Relaxed point defects in LaRuSi2Al4 (P4/mmm)

Each is one defect in a periodic cell, named by the atoms that it adds and removes. Nearby atoms may have rearranged, and its site needn't be the most stable one. Unless it was free, the lattice is the bulk crystal's, which may come from another functional.

One La vacancy (Al24La5Ru6Si12), relaxed in r2SCAN:
47
Lattice="-4.2075 8.4151 0 -4.2075 -4.2075 -8.238 -4.2075 -4.2075 8.238" pbc="T T T"
Al -6.256 -4.204 -5.473
Al -4.213 -2.157 -5.475
Al -6.311 0 -5.496
Al -8.41 2.157 -5.475
Al -6.366 4.204 -5.473
Ru -8.421 0.006 -4.117
Ru -4.201 -0.006 -4.117
Ru -4.208 -4.208 -4.012
Al -8.436 -2.106 -2.756
Al -6.311 0 -2.771
Al -4.187 2.106 -2.756
Al -6.331 -4.227 -2.722
Al -4.187 -2.086 -2.722
Al -8.436 2.086 -2.722
Al -6.291 4.227 -2.722
Si -6.362 -6.359 -1.164
Si -10.552 -2.076 -1.17
Si -6.319 -2.103 -1.17
Si -6.303 2.103 -1.17
Si -2.07 2.076 -1.17
Si -6.26 6.359 -1.164
La -8.419 -4.204 0
La -4.208 -4.208 0
La -8.419 0.002 0
La -4.204 -0.002 0
La -4.204 4.204 0
Si -6.362 -6.359 1.164
Si -10.552 -2.076 1.17
Si -6.319 -2.103 1.17
Si -6.303 2.103 1.17
Si -2.07 2.076 1.17
Si -6.26 6.359 1.164
Al -6.331 -4.227 2.722
Al -4.187 -2.086 2.722
Al -8.436 2.086 2.722
Al -6.291 4.227 2.722
Al -8.436 -2.106 2.756
Al -6.311 0 2.771
Al -4.187 2.106 2.756
Ru -4.208 -4.208 4.012
Ru -8.421 0.006 4.117
Ru -4.201 -0.006 4.117
Al -6.256 -4.204 5.473
Al -4.213 -2.157 5.475
Al -6.311 0 5.496
Al -8.41 2.157 5.475
Al -6.366 4.204 5.473

One Ru vacancy (Al24La6Ru5Si12), relaxed in r2SCAN:
47
Lattice="-4.2075 8.4151 0 -4.2075 -4.2075 -8.238 -4.2075 -4.2075 8.238" pbc="T T T"
Al -4.206 -2.153 -5.533
Al -6.311 0 -5.479
Al -8.416 2.153 -5.533
Ru -4.225 -0.141 -4.119
Ru -8.398 0.141 -4.119
Al -8.411 -2.036 -2.797
Al -6.311 0 -2.759
Al -4.211 2.036 -2.797
Al -6.316 -4.192 -2.706
Al -4.206 -2.153 -2.705
Al -8.416 2.153 -2.705
Al -6.306 4.192 -2.706
Si -6.293 -6.28 -1.169
Si -10.52 -2.083 -1.193
Si -6.294 -2.109 -1.156
Si -6.329 2.109 -1.156
Si -2.103 2.083 -1.193
Si -6.33 6.28 -1.169
La -8.428 -4.201 -0.012
La -8.402 -0.007 0.012
La -4.22 0.007 0.012
La -4.195 4.201 -0.012
La -4.208 -4.208 0.12
Si -10.537 -2.098 1.156
Si -6.31 -2.124 1.193
Si -2.085 -2.073 1.169
Si -10.538 2.073 1.169
Si -6.312 2.124 1.193
Si -2.086 2.098 1.156
Al -10.514 -0.016 2.706
Al -2.109 0.016 2.706
Al -6.316 -4.24 2.78
Al -8.419 -2.172 2.797
Al -4.203 -2.089 2.785
Al -6.311 0 2.81
Al -8.419 2.089 2.785
Al -4.204 2.172 2.797
Al -6.307 4.24 2.78
Ru -4.208 -4.208 4.119
Ru -8.5 -0.041 4.119
Ru -4.122 0.041 4.119
Al -6.311 0 5.428
Al -6.316 -4.24 5.458
Al -4.203 -2.089 5.453
Al -8.419 2.089 5.453
Al -6.307 4.24 5.458
La -4.208 -4.208 8.118

One Al vacancy (Al23La6Ru6Si12), relaxed in r2SCAN:
47
Lattice="-4.2075 8.4151 0 -4.2075 -4.2075 -8.238 -4.2075 -4.2075 8.238" pbc="T T T"
La -4.205 -4.187 -8.187
Si -4.165 -2.102 -5.504
Al -6.342 -0.037 -5.51
Al -8.424 2.112 -5.508
Ru -4.225 -4.14 -4.224
Ru -4.223 -0.07 -4.217
Ru -8.41 -0.001 -4.15
Al -6.305 -4.213 -2.788
Al -8.428 -2.093 -2.766
Al -4.215 -2.107 -2.789
Al -6.305 0.01 -2.795
Al -8.428 2.131 -2.824
Al -4.15 2.078 -2.791
Al -6.334 4.201 -2.807
Si -6.325 -6.295 -1.177
Si -10.533 -2.089 -1.173
Si -6.324 -2.108 -1.158
Si -2.118 -2.104 -1.191
Si -6.33 2.104 -1.205
Si -2.124 2.097 -1.064
La -8.434 0.007 0.038
La -4.232 -0.006 0.015
La -4.24 4.233 -0.028
La -8.425 -4.231 0.076
La -4.216 -4.212 0.066
Si -6.282 2.115 1.147
Si -6.337 -6.311 1.185
Si -10.519 -2.157 1.163
Si -6.317 -2.095 1.175
Si -2.122 -2.044 1.152
Al -10.496 -0.003 2.739
Al -2.128 0.049 2.723
Al -4.199 2.116 2.735
Al -6.315 4.229 2.744
Al -6.29 -4.215 2.756
Al -8.426 -2.105 2.764
Al -4.204 -2.095 2.77
Al -6.32 0.012 2.764
Al -8.403 2.105 2.762
Ru -4.201 -4.201 4.107
Ru -8.419 0.002 4.114
Ru -4.195 0.029 4.086
Al -6.325 -4.14 5.454
Al -4.278 -2.088 5.474
Al -6.307 -0.069 5.471
Al -8.425 2.112 5.464
Al -6.307 4.238 5.457

One Si vacancy (Al24La6Ru6Si11), relaxed in r2SCAN:
47
Lattice="-4.2075 8.4151 0 -4.2075 -4.2075 -8.238 -4.2075 -4.2075 8.238" pbc="T T T"
Al -6.312 -4.201 -5.46
Al -4.182 -2.102 -5.487
Al -6.314 0.005 -5.481
Al -8.407 2.103 -5.457
Ru -4.189 -4.188 -4.132
Ru -8.412 0 -4.114
Ru -4.19 -0.009 -4.143
Al -6.304 -4.276 -2.758
Al -8.415 -2.104 -2.769
Al -4.214 -2.096 -2.763
Al -6.298 0.016 -2.783
Al -10.526 0.068 -2.758
Al -8.485 2.112 -2.756
Al -4.208 2.104 -2.793
Al -6.309 4.205 -2.76
Si -10.517 -2.116 -1.169
Si -6.313 -2.092 -1.169
Si -6.309 2.111 -1.175
Si -2.106 2.096 -1.175
Si -2.104 -2.104 -1.137
Si -6.311 -6.311 -1.03
La -8.436 -4.191 -0.007
La -8.394 -0.017 -0.007
La -4.212 0.007 0.045
La -0.014 -0.01 0.012
La -8.401 4.217 0.012
La -4.204 4.2 0.045
Si -10.528 -2.06 1.169
Si -6.302 -2.148 1.169
Si -2.104 -2.104 1.195
Si -6.344 2.101 1.17
Si -2.071 2.107 1.17
Al -6.311 -4.228 2.746
Al -8.415 -2.104 2.746
Al -10.519 0.02 2.746
Al -4.215 -2.103 2.781
Al -6.309 -0.005 2.757
Al -8.441 2.102 2.751
Al -4.208 2.104 2.766
Al -6.311 4.201 2.778
Ru -4.226 -4.227 4.106
Ru -8.433 0.009 4.095
Ru -4.211 0 4.124
Al -6.314 -4.205 5.478
Al -4.138 -2.112 5.482
Al -6.325 -0.016 5.455
Al -8.409 2.096 5.475
